Relaxed point defects in WSe2 (P63/mmc)

Each is one defect in a periodic cell, named by the atoms that it adds and removes. Nearby atoms may have rearranged, and its site needn't be the most stable one. Unless it was free, the lattice is the bulk crystal's, which may come from another functional.

One Se vacancy (Se75W38), relaxed in r2SCAN+rVV10:
113
Lattice="-11.5492 -8.5731 0 -13.1991 5.7154 0 -6.5995 0 -13.1494" pbc="T T T"
Se -16.496 -7.622 -11.537
Se -24.748 -4.762 -11.524
Se -21.448 -4.763 -11.53
Se -18.148 -4.761 -11.536
Se -14.848 -4.763 -11.531
Se -26.397 -1.906 -11.529
Se -23.098 -1.906 -11.528
Se -19.798 -1.905 -11.531
Se -16.498 -1.905 -11.529
Se -13.199 -1.906 -11.527
Se -9.9 -1.906 -11.53
Se -24.748 0.951 -11.529
Se -21.448 0.952 -11.53
Se -18.148 0.952 -11.529
Se -14.849 0.951 -11.524
Se -11.548 0.951 -11.525
Se -8.251 0.951 -11.536
Se -19.798 3.809 -11.532
Se -16.498 3.809 -11.528
W -18.148 -6.669 -9.877
W -14.85 -6.669 -9.868
W -26.398 -3.81 -9.863
W -23.096 -3.811 -9.864
W -19.796 -3.812 -9.869
W -16.499 -3.813 -9.868
W -13.199 -3.812 -9.865
W -24.748 -0.953 -9.865
W -21.447 -0.953 -9.866
W -18.148 -0.954 -9.866
W -14.849 -0.955 -9.863
W -11.548 -0.954 -9.863
W -8.248 -0.952 -9.869
W -23.097 1.905 -9.866
W -19.799 1.905 -9.866
W -16.499 1.905 -9.863
W -13.198 1.904 -9.862
W -9.896 1.904 -9.867
W -18.15 4.764 -9.868
Se -16.504 -7.617 -8.207
Se -21.444 -4.765 -8.203
Se -18.148 -4.771 -8.207
Se -14.85 -4.766 -8.203
Se -11.548 -4.763 -8.202
Se -26.4 -1.904 -8.202
Se -23.097 -1.906 -8.202
Se -19.797 -1.909 -8.203
Se -16.5 -1.91 -8.202
Se -13.198 -1.908 -8.201
Se -9.895 -1.905 -8.202
Se -21.447 0.952 -8.203
Se -18.149 0.952 -8.202
Se -14.848 0.952 -8.2
Se -11.545 0.952 -8.201
Se -8.242 0.955 -8.207
Se -19.798 3.812 -8.204
Se -16.501 3.813 -8.201
Se -13.198 3.811 -8.2
Se -11.567 -6.668 -4.977
Se -23.07 -3.826 -4.966
Se -13.228 -3.826 -4.966
Se -9.893 -3.795 -4.976
Se -21.441 -0.965 -4.977
Se -18.153 -0.958 -4.98
Se -14.862 -0.967 -4.982
Se -11.541 -0.951 -4.98
Se -19.799 1.939 -4.967
Se -16.508 1.925 -4.981
Se -13.18 1.903 -4.982
Se -14.855 4.77 -4.98
Se -14.958 -6.669 -4.939
Se -19.742 -3.901 -4.94
Se -16.557 -3.899 -4.941
Se -8.201 -0.859 -4.941
Se -5.001 -0.856 -4.941
Se -9.791 1.902 -4.943
W -13.223 -7.619 -3.314
W -21.416 -4.781 -3.288
W -14.882 -4.778 -3.287
W -11.553 -4.76 -3.317
W -8.246 -4.76 -3.319
W -23.1 -1.908 -3.318
W -19.789 -1.922 -3.313
W -16.514 -1.922 -3.315
W -13.204 -1.907 -3.32
W -9.889 -1.885 -3.313
W -6.6 -1.867 -3.287
W -18.15 0.959 -3.318
W -14.849 0.953 -3.327
W -11.526 0.951 -3.317
W -16.508 3.833 -3.316
W -13.195 3.809 -3.319
W -18.148 -4.889 -3.234
W -8.14 1.017 -3.236
W -5.061 1.019 -3.234
Se -11.557 -6.668 -1.658
Se -23.095 -3.813 -1.652
Se -13.204 -3.809 -1.651
Se -9.897 -3.803 -1.659
Se -6.599 -3.804 -1.651
Se -21.446 -0.957 -1.658
Se -18.151 -0.951 -1.657
Se -14.858 -0.953 -1.662
Se -11.549 -0.951 -1.658
Se -16.497 1.915 -1.662
Se -13.193 1.9 -1.663
Se -14.849 4.765 -1.658
Se -14.872 -6.686 -1.626
Se -19.769 -3.819 -1.626
Se -16.529 -3.817 -1.626
Se -8.255 -0.921 -1.626
Se -4.942 -0.92 -1.627
Se -9.876 1.884 -1.627
Se -6.601 1.906 -1.48

One Se vacancy (Se75W38, charge -1, atomic moments summing to 0.9 μB), relaxed in r2SCAN+rVV10:
113
Lattice="-11.5492 -8.5731 0 -13.1991 5.7154 0 -6.5995 0 -13.1494" pbc="T T T"
Se -16.497 -7.622 -11.537
Se -24.749 -4.762 -11.529
Se -21.449 -4.762 -11.535
Se -18.148 -4.761 -11.538
Se -14.849 -4.764 -11.533
Se -26.399 -1.906 -11.531
Se -23.099 -1.906 -11.532
Se -19.798 -1.905 -11.534
Se -16.498 -1.905 -11.532
Se -13.2 -1.906 -11.53
Se -9.899 -1.906 -11.532
Se -24.748 0.952 -11.531
Se -21.448 0.952 -11.532
Se -18.148 0.953 -11.531
Se -14.849 0.952 -11.528
Se -11.548 0.951 -11.529
Se -8.251 0.951 -11.538
Se -19.798 3.81 -11.533
Se -16.499 3.81 -11.53
W -18.148 -6.668 -9.878
W -14.851 -6.669 -9.868
W -26.399 -3.81 -9.865
W -23.097 -3.811 -9.867
W -19.798 -3.812 -9.871
W -16.5 -3.813 -9.869
W -13.2 -3.811 -9.866
W -24.749 -0.953 -9.867
W -21.448 -0.953 -9.868
W -18.148 -0.953 -9.868
W -14.85 -0.954 -9.865
W -11.549 -0.954 -9.866
W -8.248 -0.952 -9.869
W -23.098 1.905 -9.867
W -19.798 1.906 -9.867
W -16.499 1.906 -9.865
W -13.198 1.905 -9.866
W -9.897 1.905 -9.87
W -18.15 4.765 -9.867
Se -16.505 -7.617 -8.204
Se -21.446 -4.764 -8.205
Se -18.149 -4.77 -8.207
Se -14.851 -4.765 -8.203
Se -11.549 -4.763 -8.203
Se -26.4 -1.904 -8.202
Se -23.098 -1.906 -8.204
Se -19.798 -1.908 -8.205
Se -16.5 -1.909 -8.203
Se -13.199 -1.906 -8.202
Se -9.896 -1.904 -8.203
Se -21.447 0.952 -8.204
Se -18.149 0.952 -8.203
Se -14.848 0.952 -8.201
Se -11.545 0.953 -8.203
Se -8.244 0.956 -8.207
Se -19.799 3.813 -8.203
Se -16.501 3.813 -8.201
Se -13.198 3.811 -8.202
Se -11.568 -6.662 -4.977
Se -19.775 -3.891 -4.965
Se -23.084 -3.815 -4.97
Se -13.228 -3.824 -4.971
Se -9.889 -3.787 -4.986
Se -21.443 -0.96 -4.983
Se -18.153 -0.961 -4.983
Se -14.862 -0.972 -4.991
Se -11.535 -0.944 -4.987
Se -19.797 1.941 -4.971
Se -16.505 1.923 -4.982
Se -13.181 1.907 -4.985
Se -9.803 1.931 -4.964
Se -14.857 4.772 -4.973
Se -14.95 -6.683 -4.936
Se -16.584 -3.913 -4.931
Se -4.984 -0.865 -4.947
Se -8.192 -0.83 -4.935
W -13.215 -7.615 -3.306
W -21.435 -4.762 -3.289
W -14.875 -4.784 -3.294
W -11.548 -4.751 -3.323
W -8.246 -4.756 -3.325
W -23.101 -1.901 -3.32
W -19.795 -1.921 -3.319
W -16.513 -1.921 -3.32
W -13.2 -1.903 -3.328
W -9.886 -1.88 -3.32
W -6.584 -1.87 -3.293
W -14.846 0.947 -3.332
W -18.15 0.956 -3.323
W -11.522 0.959 -3.324
W -8.142 1.089 -3.26
W -16.506 3.825 -3.309
W -13.196 3.812 -3.319
W -18.227 -4.892 -3.245
W -5 0.965 -3.2
Se -11.55 -6.657 -1.659
Se -13.205 -3.804 -1.66
Se -9.891 -3.792 -1.664
Se -6.6 -3.803 -1.657
Se -18.149 -0.954 -1.664
Se -14.855 -0.96 -1.667
Se -21.445 -0.95 -1.663
Se -11.543 -0.946 -1.668
Se -8.246 -0.899 -1.654
Se -16.492 1.903 -1.665
Se -13.192 1.898 -1.668
Se -14.847 4.765 -1.654
Se -14.84 -6.669 -1.609
Se -23.105 -3.802 -1.648
Se -19.785 -3.805 -1.622
Se -16.537 -3.827 -1.648
Se -4.935 -0.963 -1.603
Se -9.878 1.894 -1.634
Se -6.573 1.901 -1.494

One Se vacancy (Se35W18, charge -1, atomic moments summing to 0.9 μB), relaxed in HSE06:
53
Lattice="9.8993 0 0 4.9497 8.5731 0 0 0 13.1494" pbc="T T T"
Se 1.652 0.949 1.641
Se 4.948 0.951 1.645
Se 8.245 0.95 1.64
Se 3.298 3.81 1.644
Se 6.596 3.811 1.644
Se 9.898 3.812 1.641
Se 4.948 6.666 1.645
Se 8.25 6.667 1.645
Se 11.548 6.667 1.642
W 3.292 1.9 3.286
W 6.595 1.9 3.286
W 9.894 1.898 3.278
W 4.943 4.757 3.289
W 8.243 4.757 3.287
W 11.543 4.758 3.286
W 6.594 7.616 3.287
W 9.895 7.614 3.288
W 13.192 7.616 3.286
Se 1.644 0.954 4.928
Se 4.949 0.952 4.929
Se 8.252 0.954 4.927
Se 3.296 3.808 4.931
Se 6.599 3.808 4.93
Se 9.898 3.804 4.927
Se 4.948 6.669 4.93
Se 8.248 6.666 4.93
Se 11.55 6.666 4.931
Se 3.231 1.89 8.212
Se 6.661 1.939 8.193
Se 8.256 4.696 8.189
Se 11.482 4.685 8.215
Se 4.936 4.768 8.212
Se 9.908 7.621 8.177
Se 6.577 7.673 8.209
Se 13.245 7.718 8.224
W 4.963 0.959 9.821
W 3.281 3.801 9.835
W 4.968 6.691 9.842
W 8.263 6.662 9.822
W 11.553 6.674 9.817
W 1.629 0.945 9.92
W 8.342 1.096 9.862
W 9.827 3.693 9.871
W 6.607 3.818 9.85
Se 11.508 4.747 11.45
Se 9.914 7.619 11.446
Se 13.193 7.671 11.444
Se 3.319 1.898 11.49
Se 6.617 1.892 11.475
Se 4.931 4.771 11.474
Se 8.27 4.761 11.482
Se 6.625 7.593 11.5
Se 9.931 1.89 11.584

One Se vacancy (Se35W18, charge -2), loosely relaxed in HSE06:
53
Lattice="9.8993 0 0 4.9497 8.5731 0 0 0 13.1494" pbc="T T T"
Se 1.654 0.949 1.644
Se 8.244 0.953 1.643
Se 3.3 3.813 1.647
Se 6.601 3.811 1.648
Se 8.248 6.665 1.649
Se 11.551 6.667 1.646
Se 4.95 0.948 1.653
Se 9.901 3.812 1.652
Se 4.949 6.664 1.655
W 3.29 1.905 3.292
W 6.601 1.904 3.295
W 9.895 1.893 3.286
W 4.945 4.749 3.298
W 8.242 4.759 3.296
W 11.551 4.763 3.294
W 6.598 7.619 3.294
W 9.896 7.607 3.296
W 13.189 7.624 3.294
Se 1.648 0.955 4.938
Se 4.948 0.951 4.936
Se 8.252 0.957 4.941
Se 3.296 3.808 4.944
Se 6.603 3.807 4.944
Se 9.903 3.804 4.935
Se 4.949 6.669 4.937
Se 8.246 6.667 4.942
Se 11.554 6.669 4.944
Se 3.259 1.933 8.187
Se 6.637 1.9 8.181
Se 8.297 4.66 8.216
Se 11.545 4.677 8.192
Se 4.977 4.794 8.249
Se 9.896 7.609 8.191
Se 6.576 7.74 8.236
Se 13.2 7.725 8.22
W 4.952 0.962 9.832
W 9.965 3.601 9.826
W 8.256 6.66 9.823
W 11.555 6.655 9.827
W 4.935 6.756 9.849
W 8.215 1.037 9.937
W 1.639 1.096 9.897
W 6.626 3.745 9.864
W 3.312 3.8 9.852
Se 8.313 4.725 11.443
Se 9.894 7.598 11.444
Se 3.314 1.903 11.508
Se 6.55 1.886 11.546
Se 11.513 4.723 11.454
Se 4.972 4.799 11.461
Se 13.155 7.628 11.499
Se 6.624 7.65 11.466
Se 9.878 1.857 11.588

One interstitial Se atom (Se37W18), loosely relaxed in r2SCAN+rVV10:
55
Lattice="9.8993 0 0 4.9497 8.5731 0 0 0 13.1494" pbc="T T T"
Se 1.686 0.912 1.451
Se 4.939 0.925 1.523
Se 8.204 0.907 1.452
Se 3.333 3.776 1.473
Se 6.561 3.768 1.471
Se 9.894 3.806 1.453
Se 4.948 6.632 1.506
Se 8.252 6.681 1.458
Se 11.538 6.675 1.461
W 9.891 1.809 3.05
W 8.164 4.788 3.082
W 11.614 4.779 3.084
W 6.615 7.594 3.133
W 13.174 7.588 3.135
W 3.277 1.888 3.158
W 6.598 1.88 3.157
W 4.946 4.716 3.166
W 9.89 7.574 3.164
Se 9.89 3.826 4.509
Se 1.621 0.914 4.777
Se 4.942 0.927 4.823
Se 8.266 0.912 4.774
Se 3.282 3.797 4.826
Se 6.612 3.789 4.826
Se 8.234 6.642 4.82
Se 11.555 6.636 4.819
Se 4.95 6.652 4.806
Se 9.899 2.826 6.61
Se 3.284 1.884 8.383
Se 6.615 1.875 8.382
Se 4.955 4.745 8.387
Se 8.277 4.757 8.431
Se 11.529 4.76 8.434
Se 6.613 7.603 8.389
Se 9.897 7.594 8.404
Se 13.191 7.61 8.39
Se 9.907 1.85 8.709
W 4.951 0.958 10.043
W 4.956 6.673 10.045
W 1.736 0.883 10.128
W 8.18 0.892 10.126
W 3.298 3.793 10.052
W 6.621 3.784 10.051
W 8.23 6.65 10.076
W 11.573 6.657 10.074
W 9.906 3.868 10.162
Se 3.337 1.905 11.739
Se 6.564 1.896 11.737
Se 4.958 4.748 11.685
Se 9.899 7.614 11.702
Se 13.208 7.57 11.749
Se 9.903 1.865 11.756
Se 8.209 4.762 11.76
Se 11.595 4.767 11.759
Se 6.595 7.564 11.752

One interstitial Se atom (Se37W18, charge +2), relaxed in r2SCAN+rVV10:
55
Lattice="9.8993 0 0 4.9497 8.5731 0 0 0 13.1494" pbc="T T T"
Se 5.1 1.054 1.731
Se 3.465 3.897 1.733
Se 6.747 3.901 1.705
Se 10.066 3.897 1.722
Se 8.404 6.768 1.72
Se 11.715 6.764 1.712
Se 1.911 1.107 1.837
Se 8.46 1.064 1.794
Se 5.152 6.787 1.783
W 6.729 2.009 3.385
W 10.096 2.01 3.431
W 5.104 4.827 3.397
W 8.392 4.844 3.368
W 11.708 4.856 3.379
W 6.784 7.733 3.426
W 10.057 7.706 3.378
W 13.348 7.699 3.404
W 3.506 2.026 3.452
Se 8.402 1.05 5.044
Se 10.048 3.926 5.044
Se 8.42 6.74 5.042
Se 11.696 6.754 5.04
Se 5.14 1.026 5.071
Se 1.836 1.058 5.099
Se 3.459 3.938 5.081
Se 6.75 3.896 5.051
Se 5.113 6.754 5.052
Se 13.012 7.515 8.044
Se 3.153 1.819 8.102
Se 6.429 1.833 8.101
Se 9.735 1.819 8.091
Se 4.8 4.646 8.099
Se 11.39 4.635 8.062
Se 8.099 4.677 8.092
Se 6.446 7.523 8.099
Se 9.709 7.547 8.072
W 8.064 0.839 9.717
W 1.5 0.874 9.738
W 9.745 3.747 9.746
W 11.342 6.547 9.692
W 4.752 6.563 9.712
W 4.791 0.867 9.765
W 3.14 3.716 9.763
W 6.457 3.73 9.775
W 8.12 6.564 9.758
Se 6.387 7.509 11.347
Se 12.938 7.466 11.308
Se 3.132 1.809 11.43
Se 6.444 1.805 11.422
Se 9.695 1.786 11.359
Se 4.782 4.676 11.421
Se 8.102 4.672 11.438
Se 11.384 4.676 11.41
Se 9.749 7.52 11.412
Se 0.003 0.001 13.144

One interstitial Se atom (Se37W18, charge +1, atomic moments summing to 0.8 μB), relaxed in r2SCAN+rVV10:
55
Lattice="9.8993 0 0 4.9497 8.5731 0 0 0 13.1494" pbc="T T T"
Se 3.352 4 1.747
Se 6.636 3.999 1.733
Se 9.944 4.001 1.744
Se 8.283 6.88 1.734
Se 11.598 6.874 1.732
Se 1.771 1.223 1.847
Se 4.992 1.166 1.763
Se 8.278 1.204 1.812
Se 5.005 6.905 1.824
W 6.615 2.123 3.443
W 9.953 2.111 3.449
W 4.993 4.931 3.412
W 8.275 4.959 3.39
W 11.597 4.959 3.394
W 6.673 7.848 3.441
W 9.936 7.809 3.397
W 13.21 7.838 3.428
W 3.381 2.135 3.47
Se 5.006 1.125 5.097
Se 1.712 1.167 5.112
Se 8.283 1.163 5.092
Se 3.348 4.046 5.094
Se 6.638 4.024 5.081
Se 9.937 4.033 5.058
Se 4.993 6.87 5.054
Se 8.304 6.852 5.063
Se 11.577 6.856 5.059
Se 11.501 4.528 8.049
Se 9.842 7.448 8.046
Se 13.136 7.406 8.031
Se 3.272 1.717 8.083
Se 6.545 1.721 8.08
Se 9.856 1.704 8.088
Se 4.911 4.54 8.085
Se 8.211 4.549 8.062
Se 6.566 7.41 8.051
W 1.638 0.735 9.714
W 8.175 0.725 9.702
W 4.912 0.764 9.746
W 3.252 3.613 9.748
W 9.856 3.642 9.73
W 8.234 6.45 9.7
W 11.468 6.439 9.673
W 4.895 6.462 9.693
W 6.573 3.614 9.753
Se 9.843 1.668 11.319
Se 6.57 7.369 11.33
Se 13.077 7.35 11.296
Se 3.25 1.698 11.411
Se 6.565 1.694 11.409
Se 4.904 4.572 11.399
Se 8.213 4.574 11.41
Se 11.497 4.573 11.396
Se 9.856 7.407 11.38
Se 0.002 0 13.145

One interstitial Se atom (Se37W18, charge +2), relaxed in HSE06:
55
Lattice="9.8993 0 0 4.9497 8.5731 0 0 0 13.1494" pbc="T T T"
Se 6.752 3.902 1.725
Se 10.07 3.897 1.746
Se 8.408 6.769 1.745
Se 11.717 6.762 1.737
Se 1.915 1.108 1.849
Se 5.102 1.053 1.753
Se 8.476 1.056 1.804
Se 3.467 3.896 1.755
Se 5.155 6.804 1.793
W 3.511 2.026 3.45
W 6.74 2.006 3.376
W 10.101 2.01 3.428
W 5.109 4.834 3.386
W 8.395 4.843 3.369
W 11.711 4.856 3.381
W 6.789 7.736 3.424
W 10.061 7.706 3.379
W 13.351 7.7 3.402
Se 5.149 1.028 5.048
Se 8.406 1.051 5.021
Se 6.752 3.895 5.025
Se 10.052 3.927 5.024
Se 8.424 6.741 5.023
Se 5.117 6.755 5.028
Se 11.7 6.755 5.021
Se 1.843 1.06 5.077
Se 3.467 3.943 5.056
Se 3.148 1.818 8.121
Se 6.424 1.832 8.12
Se 9.731 1.818 8.115
Se 4.796 4.646 8.118
Se 11.381 4.631 8.087
Se 8.097 4.677 8.118
Se 6.442 7.522 8.122
Se 9.7 7.545 8.095
Se 13.005 7.513 8.066
W 8.059 0.837 9.719
W 1.497 0.874 9.74
W 11.338 6.547 9.694
W 4.747 6.563 9.715
W 4.787 0.867 9.763
W 3.138 3.717 9.762
W 6.453 3.73 9.774
W 9.74 3.739 9.757
W 8.109 6.567 9.767
Se 9.692 1.769 11.35
Se 6.372 7.517 11.338
Se 12.933 7.466 11.295
Se 3.131 1.81 11.406
Se 6.44 1.804 11.398
Se 4.778 4.676 11.396
Se 8.096 4.671 11.418
Se 11.381 4.676 11.388
Se 9.746 7.52 11.39
Se 0.002 0 13.145

One interstitial Se atom (Se37W18), relaxed in HSE06:
55
Lattice="9.8993 0 0 4.9497 8.5731 0 0 0 13.1494" pbc="T T T"
Se 1.686 0.909 1.464
Se 4.938 0.922 1.538
Se 8.202 0.903 1.466
Se 3.333 3.773 1.489
Se 6.559 3.764 1.487
Se 9.893 3.804 1.468
Se 4.948 6.629 1.521
Se 8.25 6.678 1.472
Se 11.538 6.673 1.476
W 9.889 1.808 3.04
W 3.272 1.884 3.15
W 6.599 1.876 3.148
W 8.168 4.782 3.075
W 11.607 4.773 3.078
W 6.615 7.594 3.124
W 13.171 7.587 3.125
W 4.944 4.712 3.156
W 9.888 7.569 3.153
Se 9.889 3.815 4.5
Se 8.27 0.913 4.748
Se 1.616 0.916 4.751
Se 4.941 0.925 4.786
Se 3.282 3.795 4.792
Se 6.613 3.786 4.791
Se 8.232 6.639 4.784
Se 11.555 6.634 4.784
Se 4.949 6.65 4.769
Se 9.899 2.828 6.609
Se 3.284 1.886 8.418
Se 6.616 1.877 8.417
Se 4.956 4.748 8.424
Se 6.615 7.606 8.425
Se 9.897 7.595 8.44
Se 13.191 7.612 8.425
Se 8.282 4.756 8.458
Se 11.526 4.76 8.461
Se 9.908 1.861 8.716
W 1.731 0.889 10.135
W 8.188 0.898 10.132
W 4.953 0.961 10.053
W 3.297 3.796 10.061
W 6.626 3.788 10.059
W 4.958 6.678 10.056
W 8.231 6.651 10.085
W 11.576 6.658 10.084
W 9.908 3.868 10.172
Se 3.338 1.908 11.723
Se 6.564 1.899 11.721
Se 9.904 1.868 11.741
Se 4.959 4.75 11.67
Se 8.21 4.765 11.747
Se 11.596 4.77 11.745
Se 6.596 7.567 11.738
Se 9.899 7.617 11.687
Se 13.209 7.573 11.734

One interstitial Se atom (Se37W18, charge -1, atomic moments summing to 0.8 μB), relaxed in HSE06:
55
Lattice="9.8993 0 0 4.9497 8.5731 0 0 0 13.1494" pbc="T T T"
Se 4.965 1.077 1.832
Se 3.332 3.901 1.82
Se 6.595 3.899 1.817
Se 9.91 3.892 1.795
Se 4.957 6.771 1.844
Se 8.25 6.777 1.789
Se 11.566 6.773 1.79
Se 1.725 1.104 1.87
Se 8.206 1.101 1.865
W 8.251 4.858 3.428
W 11.558 4.852 3.428
W 9.901 7.712 3.431
W 3.337 2.024 3.513
W 6.582 2.028 3.514
W 9.909 2.002 3.469
W 4.964 4.843 3.484
W 6.62 7.733 3.457
W 13.185 7.729 3.457
Se 4.964 1.016 5.121
Se 1.668 1.055 5.11
Se 8.258 1.055 5.107
Se 3.301 3.938 5.111
Se 6.624 3.935 5.113
Se 9.91 3.923 5.069
Se 4.96 6.78 5.08
Se 8.269 6.757 5.068
Se 11.543 6.752 5.067
Se 8.225 4.637 8.03
Se 11.547 4.635 8.032
Se 6.59 7.518 8.036
Se 13.18 7.518 8.033
Se 9.885 7.556 8.021
Se 3.305 1.821 8.075
Se 6.579 1.816 8.075
Se 9.888 1.793 8.063
Se 4.938 4.65 8.073
W 8.267 6.545 9.628
W 11.512 6.549 9.63
W 1.663 0.844 9.686
W 8.228 0.84 9.685
W 4.947 0.861 9.711
W 3.291 3.72 9.714
W 6.597 3.715 9.714
W 9.884 3.73 9.658
W 4.939 6.571 9.674
Se 9.891 1.802 11.299
Se 4.938 4.681 11.347
Se 8.254 4.674 11.325
Se 11.516 4.672 11.323
Se 6.642 7.472 11.278
Se 9.883 7.496 11.31
Se 13.124 7.469 11.273
Se 3.283 1.8 11.352
Se 6.598 1.796 11.354
Se 0 0 13.146

One interstitial Se atom (Se37W18, charge -2), relaxed in HSE06:
55
Lattice="9.8993 0 0 4.9497 8.5731 0 0 0 13.1494" pbc="T T T"
Se 4.95 0.991 1.841
Se 3.322 3.814 1.844
Se 6.577 3.809 1.847
Se 9.897 3.8 1.807
Se 8.23 6.688 1.806
Se 11.556 6.685 1.808
Se 1.688 0.986 1.863
Se 8.211 0.979 1.863
Se 4.944 6.638 1.865
W 8.244 4.766 3.445
W 11.539 4.761 3.444
W 9.886 7.632 3.443
W 3.311 1.924 3.525
W 6.576 1.928 3.529
W 9.895 1.908 3.478
W 4.948 4.743 3.534
W 6.59 7.628 3.477
W 13.186 7.621 3.479
Se 4.947 0.938 5.13
Se 1.646 0.96 5.12
Se 8.251 0.96 5.117
Se 3.272 3.835 5.131
Se 6.628 3.834 5.133
Se 9.897 3.832 5.084
Se 4.947 6.683 5.118
Se 8.259 6.672 5.08
Se 11.523 6.666 5.08
Se 9.901 1.89 8.025
Se 8.22 4.739 8.01
Se 11.577 4.738 8.012
Se 6.597 7.613 8.026
Se 9.901 7.635 8.013
Se 13.202 7.613 8.023
Se 3.326 1.907 8.063
Se 6.59 1.901 8.063
Se 4.951 4.741 8.058
W 9.9 3.83 9.61
W 8.273 6.646 9.614
W 11.538 6.649 9.617
W 4.963 0.941 9.7
W 8.258 0.945 9.665
W 1.663 0.952 9.664
W 3.309 3.812 9.698
W 6.605 3.807 9.698
W 4.953 6.665 9.664
Se 3.293 1.888 11.335
Se 6.618 1.885 11.337
Se 9.905 1.935 11.278
Se 4.951 4.773 11.336
Se 8.271 4.764 11.296
Se 11.527 4.76 11.299
Se 6.638 7.594 11.28
Se 9.899 7.582 11.301
Se 13.16 7.587 11.28
Se 4.948 8.572 13.146

One interstitial Se atom (Se37W18, charge +1, atomic moments summing to 0.8 μB), relaxed in HSE06:
55
Lattice="9.8993 0 0 4.9497 8.5731 0 0 0 13.1494" pbc="T T T"
Se 4.996 1.17 1.79
Se 8.288 1.203 1.826
Se 3.355 4.003 1.772
Se 6.64 4.003 1.758
Se 9.948 4.004 1.77
Se 5.01 6.922 1.837
Se 8.288 6.883 1.761
Se 11.6 6.877 1.759
Se 1.777 1.227 1.863
W 6.623 2.126 3.441
W 9.957 2.114 3.448
W 4.997 4.943 3.406
W 8.278 4.963 3.394
W 11.599 4.963 3.399
W 9.94 7.812 3.401
W 13.212 7.841 3.428
W 6.677 7.853 3.441
W 3.384 2.139 3.473
Se 9.941 4.036 5.04
Se 4.997 6.875 5.033
Se 8.307 6.856 5.046
Se 11.581 6.86 5.042
Se 5.013 1.128 5.078
Se 1.718 1.173 5.093
Se 8.288 1.167 5.071
Se 6.64 4.029 5.059
Se 3.354 4.053 5.073
Se 3.268 1.713 8.101
Se 6.541 1.717 8.097
Se 9.852 1.698 8.11
Se 4.907 4.537 8.103
Se 8.209 4.544 8.083
Se 11.495 4.52 8.07
Se 6.561 7.406 8.072
Se 9.835 7.445 8.065
Se 13.131 7.401 8.05
W 1.636 0.732 9.714
W 8.171 0.719 9.702
W 4.909 0.762 9.741
W 3.249 3.61 9.744
W 6.57 3.61 9.749
W 9.852 3.63 9.736
W 8.226 6.447 9.702
W 11.465 6.435 9.67
W 4.891 6.459 9.694
Se 9.838 1.651 11.306
Se 13.071 7.346 11.281
Se 6.56 7.37 11.317
Se 3.248 1.696 11.384
Se 6.561 1.69 11.382
Se 4.9 4.569 11.373
Se 8.208 4.57 11.385
Se 11.494 4.57 11.371
Se 9.853 7.403 11.353
Se 0.001 0 13.146

Se in place of one W atom (Se37W17, atomic moments summing to 1.7 μB), relaxed in r2SCAN+rVV10:
54
Lattice="9.8993 0 0 4.9497 8.5731 0 0 0 13.1494" pbc="T T T"
Se 1.738 0.829 1.556
Se 4.955 0.937 1.591
Se 8.178 0.89 1.615
Se 3.279 3.799 1.614
Se 9.822 3.951 1.558
Se 4.932 6.663 1.636
Se 8.271 6.688 1.574
Se 11.519 6.66 1.591
Se 6.597 3.782 1.653
W 6.53 1.849 3.306
W 3.338 1.869 3.282
Se 10.497 2.256 3.288
W 4.924 4.742 3.284
W 11.531 4.805 3.287
W 8.211 4.855 3.286
W 6.655 7.541 3.283
W 9.892 7.621 3.284
W 13.12 7.586 3.26
Se 8.165 0.917 4.948
Se 6.592 3.795 4.932
Se 4.922 6.674 4.915
Se 1.731 0.822 5.011
Se 4.929 0.933 4.983
Se 3.279 3.8 4.954
Se 9.831 3.958 5.017
Se 8.272 6.687 4.995
Se 11.537 6.682 4.971
Se 3.294 1.903 8.198
Se 6.595 1.9 8.192
Se 9.891 1.901 8.193
Se 4.943 4.761 8.195
Se 8.242 4.759 8.198
Se 11.543 4.76 8.197
Se 6.59 7.617 8.2
Se 9.894 7.62 8.199
Se 13.194 7.62 8.193
W 1.646 0.956 9.858
W 4.951 0.957 9.859
W 8.246 0.953 9.858
W 3.299 3.812 9.858
W 6.596 3.808 9.856
W 9.898 3.81 9.858
W 4.944 6.67 9.86
W 8.247 6.67 9.858
W 11.552 6.671 9.857
Se 3.293 1.903 11.519
Se 6.596 1.901 11.523
Se 9.891 1.902 11.523
Se 4.944 4.759 11.521
Se 8.241 4.758 11.517
Se 11.544 4.76 11.518
Se 6.592 7.618 11.518
Se 9.895 7.618 11.517
Se 13.192 7.62 11.525
